Relaxed point defects in SnS (Cmcm)

Each is one defect in a periodic cell, named by the atoms that it adds and removes. Nearby atoms may have rearranged, and its site needn't be the most stable one. Unless it was free, the lattice is the bulk crystal's, which may come from another functional.

One S vacancy (S29Sn30), relaxed in HSE06+D3(BJ):
59
Lattice="0 -11.2362 0 -10.0173 5.6181 0 0 11.2362 -12.0428" pbc="T T T"
Sn 0 1.732 -11.039
S -3.943 3.903 -11.039
S -8.078 3.954 -11.039
Sn -5.973 6.946 -11.039
Sn -1.985 7.005 -11.039
S -6.074 9.521 -11.039
S -1.939 9.572 -11.039
Sn -8.032 12.623 -11.039
Sn -4.045 12.565 -11.039
Sn 0 -1.223 -9.198
S -6.043 1.679 -9.081
Sn -1.954 4.145 -9.095
S -3.974 7.298 -9.081
Sn -8.064 9.763 -9.095
S -1.98 1.612 -8.996
Sn -5.97 4.249 -8.971
S -8.037 7.23 -8.996
S 0 7.401 -8.965
Sn -4.047 9.867 -8.971
Sn 0 1.323 -7.05
Sn -8.047 1.376 -7.062
S -3.949 3.942 -7.149
Sn -1.97 6.994 -7.062
S -6.068 9.56 -7.149
S -2.068 -1.685 -6.981
Sn -4.014 1.373 -6.982
S -7.949 3.933 -6.981
S 0 3.9 -6.96
Sn -6.003 6.991 -6.982
S -4.066 -3.909 -5.018
S 0 -3.94 -5.018
Sn -8.051 -1.37 -5.018
Sn -3.955 -1.37 -5.018
Sn 0 -1.371 -5.018
S -5.951 1.709 -5.018
S -2.087 1.683 -5.018
Sn -6.062 4.248 -5.018
Sn -1.966 4.248 -5.018
S -7.931 7.301 -5.018
S 0 -7.336 -3.075
Sn -6.003 -4.245 -3.053
S -2.068 -1.685 -3.054
Sn -4.014 1.373 -3.053
S -7.949 3.933 -3.054
Sn -1.97 -4.242 -2.974
Sn 0 1.323 -2.985
Sn -8.047 1.376 -2.974
S -6.068 -1.676 -2.887
S -3.949 3.942 -2.887
S 0 -3.835 -1.071
Sn -4.047 -1.37 -1.064
Sn -5.97 4.249 -1.064
S -8.037 -4.006 -1.04
S -3.974 -3.939 -0.955
S -1.98 1.612 -1.04
S -6.043 1.679 -0.955
Sn -1.954 -7.091 -0.941
Sn -8.064 -1.473 -0.941
Sn 0 -1.223 -0.837
